Relaxed surfaces of OSrLi (P4/nmm)

Miller indices refer to the conventional cell with roughly a = 3.6 Å, c = 16.2 Å. A slab's termination, or an adsorbate's site, needn't be the most stable one. Unless it was free, the lattice is the bulk crystal's, which may come from another functional.

A (110) slab (16 Li, 16 O and 16 Sr atoms), relaxed in PBEsol:
48
Lattice="5.1332 0 0 0 16.1856 0 0 0 23.0998" pbc="T T F"
Li 0 5.524 7.55
Li 2.567 10.662 7.55
Sr 0 1.245 7.728
Sr 2.567 3.682 7.706
Sr 0 12.504 7.706
Sr 2.567 14.941 7.728
O 2.567 1.266 7.82
O 0 3.7 7.815
Li 2.567 7.488 7.794
Li 0 8.698 7.794
O 2.567 12.486 7.815
O 0 14.919 7.82
O 0 1.293 10.241
O 2.567 3.782 10.198
Li 2.567 5.693 10.188
Li 0 10.492 10.188
O 0 12.404 10.198
O 2.567 14.893 10.241
Sr 2.567 1.27 10.284
Sr 0 3.819 10.264
Li 0 7.408 10.295
Li 2.567 8.778 10.295
Sr 2.567 12.367 10.264
Sr 0 14.915 10.284
Sr 0 1.27 12.816
Sr 2.567 3.819 12.836
Li 2.567 7.408 12.805
Li 0 8.778 12.805
Sr 0 12.367 12.836
Sr 2.567 14.915 12.816
O 2.567 1.293 12.859
O 0 3.782 12.901
Li 0 5.693 12.912
Li 2.567 10.492 12.912
O 2.567 12.404 12.901
O 0 14.893 12.859
O 0 1.266 15.28
O 2.567 3.7 15.284
Li 0 7.488 15.305
Li 2.567 8.698 15.305
O 0 12.486 15.284
O 2.567 14.919 15.28
Sr 2.567 1.245 15.371
Sr 0 3.682 15.393
Sr 2.567 12.504 15.393
Sr 0 14.941 15.371
Li 2.567 5.524 15.55
Li 0 10.662 15.55

A (001) slab (4 Li, 4 O and 4 Sr atoms), relaxed in PBEsol:
12
Lattice="3.6297 0 0 0 3.6297 0 0 0 29.0296" pbc="T T F"
Sr 2.722 2.722 7.687
O 0.907 0.907 7.809
Sr 0.907 0.907 10.211
O 2.722 2.722 10.184
Li 2.722 2.722 12.1
Li 0.907 0.907 13.889
Li 2.722 2.722 15.141
Li 0.907 0.907 16.93
O 0.907 0.907 18.846
Sr 2.722 2.722 18.818
O 2.722 2.722 21.22
Sr 0.907 0.907 21.342

A (111) slab (20 Li, 20 O and 20 Sr atoms), relaxed in PBEsol:
60
Lattice="5.1332 0 0 2.5666 16.3879 0 0 0 27.8817" pbc="T T F"
Li 5.133 8.056 7.914
Li 2.567 10.284 7.899
Sr 5.133 12.089 8.342
O 2.567 12.055 8.411
Sr 2.567 14.51 8.719
O 5.133 14.468 8.801
Sr 2.567 0.591 9.088
O 5.133 0.598 9.173
Sr 5.133 3.019 9.421
Li 2.567 4.875 9.42
O 2.567 3.015 9.51
Li 2.567 7.957 9.924
Li 5.133 6.703 10.404
Li 5.133 9.704 10.481
Sr 2.567 11.581 10.831
O 5.133 11.611 10.794
O 2.567 14.084 11.201
Sr 5.133 14.106 11.242
Sr 5.133 0.234 11.617
O 2.567 0.26 11.587
O 5.133 2.729 11.921
Sr 2.567 2.777 11.958
Li 5.133 4.592 12.244
Li 2.567 6.411 12.45
Li 5.133 7.667 12.949
Li 2.567 9.306 13.064
O 2.567 11.224 13.369
Sr 5.133 11.195 13.363
O 5.133 13.693 13.746
Sr 2.567 13.703 13.752
O 2.567 16.269 14.135
Sr 5.133 16.259 14.129
O 2.567 2.35 14.513
Sr 5.133 2.379 14.519
Li 2.567 4.268 14.818
Li 5.133 5.907 14.932
Li 2.567 7.164 15.431
Li 5.133 8.982 15.637
Sr 2.567 10.797 15.924
O 5.133 10.845 15.961
O 2.567 13.315 16.295
Sr 5.133 13.34 16.265
Sr 2.567 15.855 16.64
O 5.133 15.878 16.68
Sr 2.567 1.993 17.051
O 5.133 1.963 17.088
Li 5.133 3.87 17.401
Li 5.133 6.871 17.478
Li 2.567 5.617 17.958
O 2.567 10.559 18.372
Li 2.567 8.699 18.462
Sr 5.133 10.556 18.46
O 5.133 12.976 18.708
Sr 2.567 12.983 18.794
O 2.567 15.494 19.081
Sr 5.133 15.452 19.162
O 2.567 1.519 19.471
Sr 5.133 1.485 19.54
Li 2.567 3.29 19.983
Li 5.133 5.518 19.967

A (112) slab (20 Li, 20 O and 20 Sr atoms), relaxed in PBEsol:
60
Lattice="5.1332 0 0 0 16.9801 0 0 0 28.6447" pbc="T T F"
Li 0 8.927 7.725
Li 2.567 6.667 7.799
Sr 2.567 10.719 8.345
O 0 10.646 8.428
Sr 0 13.043 9.104
O 2.567 12.994 9.165
Li 0 6.237 9.606
Sr 2.567 15.435 9.821
O 0 15.431 9.923
Li 2.567 8.116 10.12
Sr 0 0.812 10.534
O 2.567 0.781 10.595
Li 2.567 2.635 10.727
O 2.567 9.903 10.717
Sr 0 9.833 10.754
Li 2.567 5.632 11.431
O 0 12.256 11.49
Sr 2.567 12.273 11.531
Li 0 4.392 11.953
O 2.567 14.738 12.248
Sr 0 14.705 12.28
Li 0 7.208 12.619
O 0 0.164 12.98
Sr 2.567 0.192 12.981
Sr 2.567 9.041 13.18
O 0 9.061 13.211
Li 0 1.972 13.595
Li 2.567 3.836 13.708
Sr 0 11.471 13.947
O 2.567 11.466 13.937
O 0 13.959 14.708
Sr 2.567 13.954 14.697
Li 0 4.609 14.936
Li 2.567 6.473 15.05
O 2.567 16.364 15.433
Sr 0 16.384 15.465
Sr 0 8.254 15.664
O 2.567 8.281 15.664
Li 2.567 1.237 16.026
O 0 10.688 16.397
Sr 2.567 10.721 16.365
Li 2.567 4.053 16.692
Sr 0 13.152 17.114
Li 0 2.813 17.213
O 2.567 13.169 17.154
Li 0 5.81 17.918
O 0 15.522 17.927
Sr 2.567 15.592 17.891
O 0 7.664 18.05
Sr 2.567 7.633 18.11
Li 0 0.33 18.524
O 2.567 9.994 18.721
Sr 0 9.99 18.824
Li 2.567 2.209 19.038
O 0 12.432 19.48
Sr 2.567 12.383 19.541
O 2.567 14.779 20.217
Sr 0 14.707 20.299
Li 0 1.778 20.845
Li 2.567 16.498 20.92
